Relaxed crystal structures

NaGeTe (P4/nmm), relaxed in r2SCAN:
{"group": "P4/nmm", "origin": 2, "cell": {"a": 4.112, "c": 9.278}, "sites": [["Na", "2c", 0.25, 0.25, 0.6244], ["Ge", "2a", 0.75, 0.25, 0], ["Te", "2c", 0.25, 0.25, 0.2725]]}

KGeTe (Cmcm), relaxed in r2SCAN:
{"group": "Cmcm", "cell": {"a": 5.04, "b": 18.552, "c": 4.808}, "sites": [["K", "4c", 0, 0.3587, 0.25], ["Ge", "4c", 0, 0.0238, 0.25], ["Te", "4c", 0, 0.1604, 0.25]]}

CaGeAs (Cmcm), relaxed in r2SCAN:
{"group": "Cmcm", "cell": {"a": 4.049, "b": 16.946, "c": 4.469}, "sites": [["Ca", "4c", 0, 0.3468, 0.25], ["Ge", "4c", 0, 0.0302, 0.25], ["As", "4c", 0, 0.1679, 0.25]]}

MgGeAs (Imm2), relaxed in PBEsol:
{"group": "Imm2", "cell": {"a": 4.35, "b": 9.74, "c": 6.735}, "sites": [["Ge", "2a", 0, 0, 0], ["Mg", "4d", 0, 0.3398, 0.0567], ["Ge", "2b", 0, 0.5, 0.7143], ["As", "4d", 0, 0.1863, 0.746]]}

MgGeAs (Cmcm), relaxed in r2SCAN:
{"group": "Cmcm", "cell": {"a": 3.776, "b": 17.769, "c": 4.064}, "sites": [["Mg", "4c", 0, 0.3252, 0.25], ["Ge", "4c", 0, 0.0331, 0.25], ["As", "4c", 0, 0.1662, 0.25]]}

KGeTe (Cmcm), relaxed in PBEsol:
{"group": "Cmcm", "cell": {"a": 4.811, "b": 18.304, "c": 4.873}, "sites": [["K", "4c", 0, 0.3587, 0.25], ["Ge", "4c", 0, 0.0226, 0.25], ["Te", "4c", 0, 0.1612, 0.25]]}
